Relaxed crystal structures

BaBi2 (P21/m), relaxed in r2SCAN:
{"group": "P2_1/m", "cell": {"a": 5.301, "b": 4.636, "c": 9.625, "beta": 102.58}, "sites": [["Ba", "2e", 0.0844, 0.25, 0.209], ["Bi", "2e", 0.4548, 0.25, 0.8895], ["Bi", "2e", 0.6796, 0.25, 0.4781]]}

BaCuBi (P63/mmc), relaxed in r2SCAN:
{"group": "P6_3/mmc", "cell": {"a": 4.716, "c": 9.621}, "sites": [["Ba", "2a", 0, 0, 0], ["Cu", "2c", "1/3", "2/3", 0.25], ["Bi", "2d", "1/3", "2/3", 0.75]]}

Ba2AgAuBi2 (P-6m2), relaxed in r2SCAN:
{"group": "P-6m2", "cell": {"a": 4.952, "c": 9.391}, "sites": [["Ba", "2g", 0, 0, 0.2516], ["Ag", "1c", "1/3", "2/3", 0], ["Bi", "1e", "2/3", "1/3", 0], ["Au", "1f", "2/3", "1/3", 0.5], ["Bi", "1d", "1/3", "2/3", 0.5]]}

Ba2ZnBi2 (Ibam), relaxed in r2SCAN:
{"group": "Ibam", "cell": {"a": 14.471, "b": 7.352, "c": 7.149}, "sites": [["Ba", "8j", 0.135, 0.7077, 0], ["Zn", "4a", 0, 0, 0.25], ["Bi", "8j", 0.1125, 0.208, 0]]}

Ba2AgAuBi2 (Pmmn), relaxed in r2SCAN:
{"group": "Pmmn", "origin": 2, "cell": {"a": 4.954, "b": 9.403, "c": 8.579}, "sites": [["Ba", "4e", 0.25, -0.0036, 0.7558], ["Au", "2a", 0.25, 0.25, 0.0832], ["Ag", "2b", 0.25, 0.75, 0.4182], ["Bi", "2a", 0.25, 0.25, 0.4178], ["Bi", "2b", 0.25, 0.75, 0.0853]]}

Ba3Ag2AuBi3 (Cmcm), relaxed in r2SCAN:
{"group": "Cmcm", "cell": {"a": 14.885, "b": 8.594, "c": 9.385}, "sites": [["Ba", "4a", 0, 0, 0], ["Ba", "8e", 0.337, 0, 0], ["Au", "4c", 0, 0.3329, 0.25], ["Ag", "8g", 0.3329, 0.3338, 0.25], ["Bi", "4c", 0, 0.6672, 0.25], ["Bi", "8g", 0.3333, 0.6667, 0.25]]}

Ba3Ag2AuBi3 (P63/mmc), relaxed in r2SCAN:
{"group": "P6_3/mmc", "cell": {"a": 4.961, "c": 28.146}, "sites": [["Ba", "2a", 0, 0, 0], ["Ba", "4e", 0, 0, 0.1672], ["Au", "2c", "1/3", "2/3", 0.25], ["Bi", "2d", "1/3", "2/3", 0.75], ["Ag", "4f", "1/3", "2/3", 0.5838], ["Bi", "4f", "1/3", "2/3", 0.0832]]}

Ba3Ag2AuBi3 (Cmcm), no spin, relaxed in r2SCAN:
{"group": "Cmcm", "cell": {"a": 4.961, "b": 25.778, "c": 9.392}, "sites": [["Ba", "4a", 0, 0, 0], ["Ba", "8f", 0, 0.3343, -0.0047], ["Au", "4c", 0, 0.1112, 0.25], ["Ag", "4c", 0, 0.4439, 0.25], ["Ag", "4c", 0, 0.7779, 0.25], ["Bi", "4c", 0, 0.2227, 0.25], ["Bi", "4c", 0, 0.555, 0.25], ["Bi", "4c", 0, 0.8888, 0.25]]}

Ba3Ag2AuBi3 (P-62m), no spin, relaxed in r2SCAN:
{"group": "P-62m", "cell": {"a": 8.594, "c": 9.384}, "sites": [["Ba", "6i", 0.6631, 0, 0.2488], ["Ag", "1a", 0, 0, 0], ["Au", "2c", "1/3", "2/3", 0], ["Bi", "3f", 0.3331, 0, 0], ["Bi", "1b", 0, 0, 0.5], ["Bi", "2d", "1/3", "2/3", 0.5], ["Ag", "3g", 0.3327, 0, 0.5]]}

Ba3Ag2AuBi3 (P-62m), relaxed in r2SCAN:
{"group": "P-62m", "cell": {"a": 8.594, "c": 9.384}, "sites": [["Ba", "6i", 0.6631, 0, 0.2488], ["Ag", "1a", 0, 0, 0], ["Au", "2c", "1/3", "2/3", 0], ["Bi", "3f", 0.3331, 0, 0], ["Bi", "1b", 0, 0, 0.5], ["Bi", "2d", "1/3", "2/3", 0.5], ["Ag", "3g", 0.3327, 0, 0.5]]}
